Relaxed structures: AlN/Al0.8125Ga0.1875N on AlN(0001)

Each layer is strained to the substrate's lattice, and an alloy is one quasirandom cell.

A superlattice of the two layers (Al45Ga3N48), relaxed in r2SCAN:
96
Lattice="6.204 0 0 -3.102 5.3728 0 0 0 29.9941" pbc="T T T"
N 0.001 1.792 0.627
N 3.101 1.791 0.625
N -1.55 4.478 0.627
N 1.55 4.477 0.624
Al 1.551 0.896 1.22
Al 4.653 0.895 1.217
Al 0.001 3.582 1.22
Al 3.102 3.582 1.217
N 1.551 0.895 3.117
N 4.653 0.895 3.115
N 0 3.582 3.117
N 3.102 3.582 3.115
Al 0 1.791 3.708
Al 3.102 1.791 3.708
Al -1.551 4.477 3.708
Al 1.551 4.477 3.708
N 0 1.791 5.605
N 3.102 1.791 5.605
N -1.551 4.477 5.605
N 1.551 4.477 5.605
Al 1.551 0.895 6.197
Al 4.653 0.895 6.197
Al 0 3.582 6.197
Al 3.102 3.582 6.197
N 1.551 0.895 8.095
N 4.653 0.895 8.095
N 0 3.582 8.095
N 3.102 3.582 8.095
Al 0 1.791 8.688
Al 3.102 1.791 8.688
Al -1.551 4.477 8.688
Al 1.551 4.477 8.687
N 0 1.791 10.586
N 3.102 1.791 10.586
N -1.551 4.477 10.586
N 1.551 4.477 10.585
Al 1.551 0.895 11.179
Al 4.653 0.895 11.178
Al 0 3.582 11.179
Al 3.102 3.582 11.178
N 1.551 0.895 13.077
N 4.653 0.895 13.077
N 0 3.582 13.077
N 3.101 3.582 13.077
Al 0 1.791 13.672
Al 3.102 1.791 13.669
Al -1.551 4.477 13.672
Al 1.551 4.477 13.67
N -0.001 1.791 15.569
N 3.102 1.791 15.566
N -1.551 4.477 15.569
N 1.55 4.477 15.569
Al 1.552 0.896 16.16
Al 4.651 0.896 16.162
Al 0 3.582 16.164
Al 3.101 3.58 16.162
N 1.553 0.897 18.055
N 4.65 0.896 18.06
N 0 3.582 18.064
N 3.101 3.579 18.06
Al 0.001 1.788 18.648
Al -1.553 4.48 18.648
Al 3.1 1.79 18.661
Al 1.553 4.478 18.652
N 0.002 1.752 20.54
N -1.584 4.498 20.54
N 1.583 4.496 20.55
N 3.099 1.789 20.569
Al 1.548 0.894 21.165
Al 4.655 0.898 21.156
Ga -0.004 3.58 21.172
Al 3.105 3.582 21.156
N 1.517 0.876 23.074
N 4.689 0.917 23.052
N -0.033 3.563 23.134
N 3.138 3.602 23.052
Al 0.002 1.785 23.71
Ga 3.103 1.791 23.705
Al -1.555 4.482 23.71
Ga 1.559 4.482 23.714
N 0 1.787 25.616
N -1.554 4.479 25.616
N 3.103 1.791 25.67
N 1.554 4.479 25.676
Al 1.546 0.893 26.228
Al 4.659 0.899 26.239
Al -0.006 3.579 26.221
Al 3.108 3.585 26.239
N 1.549 0.894 28.128
N 4.656 0.898 28.134
N -0.003 3.58 28.124
N 3.105 3.583 28.134
Al 0.001 1.792 28.726
Al 3.102 1.791 28.722
Al -1.55 4.478 28.726
Al 1.55 4.477 28.719
